Relaxed surfaces of KHoTe2 (R-3m)

Miller indices refer to the conventional cell with roughly a = 4.4 Å, c = 24.6 Å. A slab's termination, or an adsorbate's site, needn't be the most stable one. Unless it was free, the lattice is the bulk crystal's, which may come from another functional.

A (10-14) slab (5 Ho, 5 K and 10 Te atoms), relaxed in r2SCAN+rVV10:
20
Lattice="4.435 0 0 0 9.5828 0 0 0 28.8885" pbc="T T F"
Te 0 6.139 7.684
K 2.218 3.405 7.774
Te 0 0.667 8.098
Ho 2.218 8.101 8.227
K 0 5.464 11.145
Ho 0 0.733 11.184
Te 2.218 8.154 11.16
Te 2.218 2.825 11.344
Te 0 0.621 14.271
Ho 2.218 2.739 14.444
K 2.218 7.53 14.444
Te 0 4.856 14.618
Te 2.218 2.653 17.545
K 0 0.014 17.743
Ho 0 4.745 17.704
Te 2.218 6.907 17.729
Ho 2.218 6.959 20.661
Te 0 4.81 20.791
K 2.218 2.072 21.114
Te 0 8.921 21.205

A (10-17) slab (12 Ho, 12 K and 24 Te atoms), relaxed in r2SCAN+rVV10:
48
Lattice="8.8701 0 0 -2.2175 12.0798 0 0 0 31.012" pbc="T T F"
K 6.651 11.679 7.786
Te 0.024 9.405 8.673
Te 4.412 9.403 8.673
Te -0.003 5.344 9.357
Te 4.439 5.37 9.37
Ho 2.214 7.398 9.376
Ho 6.656 7.416 9.391
K 2.254 2.905 10.33
K 6.617 2.903 10.332
Te 4.435 0.342 11.192
Te 0 0.36 11.166
Ho 0.016 10.362 11.596
Ho 4.418 10.359 11.593
Te 2.216 8.262 12.179
Te 6.654 8.28 12.19
K -0.004 5.673 12.908
K 4.44 5.682 12.917
Te 2.218 3.183 13.818
Te 6.652 3.183 13.819
Ho -0.003 1.096 14.207
Ho 4.438 1.081 14.19
Te -0.008 11.083 14.597
Te 4.443 11.08 14.596
K 6.655 8.545 15.511
K 2.215 8.552 15.501
Te 0.008 6.014 16.415
Te 4.427 6.017 16.416
Ho 2.22 3.922 16.805
Ho 6.65 3.936 16.822
Te -0.001 1.835 17.194
Te 4.435 1.834 17.193
K 0.004 11.424 18.104
K 4.43 11.415 18.095
Te 2.216 8.817 18.822
Te 6.654 8.836 18.833
Ho -0.016 6.736 19.416
Ho 4.452 6.738 19.419
Te 2.217 4.657 19.846
Te 6.652 4.675 19.82
K -0.037 2.112 20.682
K 4.471 2.114 20.68
Ho 2.214 9.682 21.621
Ho 6.656 9.699 21.636
Te 4.432 11.727 21.642
Te 0.003 11.753 21.655
Te -0.024 7.693 22.339
Te 4.458 7.694 22.339
K 2.219 5.419 23.226

A (0001) slab (4 Ho, 4 K and 8 Te atoms), relaxed in r2SCAN+rVV10:
16
Lattice="4.435 0 0 0 7.6817 0 0 0 31.7592" pbc="T T F"
K 0 0.001 8.162
Te 0 2.611 10.106
Te 2.218 6.353 10.135
Ho 2.218 1.308 11.804
Ho 0 5.097 11.858
Te 0 0.004 13.515
Te 2.218 3.837 13.552
K 0 2.537 15.893
K 2.218 6.425 15.866
Te 2.218 1.277 18.244
Te 0 5.125 18.207
Ho 2.218 3.865 19.902
Ho 0 7.654 19.955
Te 0 2.609 21.624
Te 2.218 6.351 21.653
K 2.218 1.279 23.597

A (10-11) slab (8 Ho, 8 K and 16 Te atoms), relaxed in r2SCAN+rVV10:
32
Lattice="8.4947 0 0 2.3155 8.5625 0 0 0 30.735" pbc="T T F"
K 2.558 8.523 7.713
Te 3.186 1.429 8.543
Te 4.282 5.738 8.574
Ho 5.171 3.216 9.867
Ho 6.341 7.453 9.878
Te 6.603 0.521 10.582
Te 7.71 4.797 10.628
K 1.139 2.038 11.392
K 2.258 6.235 11.413
Te 4.103 3.474 12.59
Te 5.256 7.779 12.588
Ho 5.438 0.823 13.472
Ho 6.582 5.115 13.468
Te 8.964 6.762 14.449
Te 7.798 2.488 14.457
K 2.318 3.964 15.371
K 3.471 8.254 15.364
Te 4.17 1.167 16.278
Te 5.319 5.455 16.286
Ho 6.53 2.832 17.263
Ho 7.701 7.102 17.267
Te 7.865 0.181 18.145
Te 9.027 4.439 18.147
K 2.334 1.617 19.343
K 3.531 5.983 19.322
Te 6.574 7.421 20.107
Te 5.365 3.134 20.153
Ho 6.797 0.439 20.868
Ho 7.943 4.764 20.857
Te 8.782 2.226 22.192
Te 10.001 6.48 22.161
K 3.231 3.695 23.022
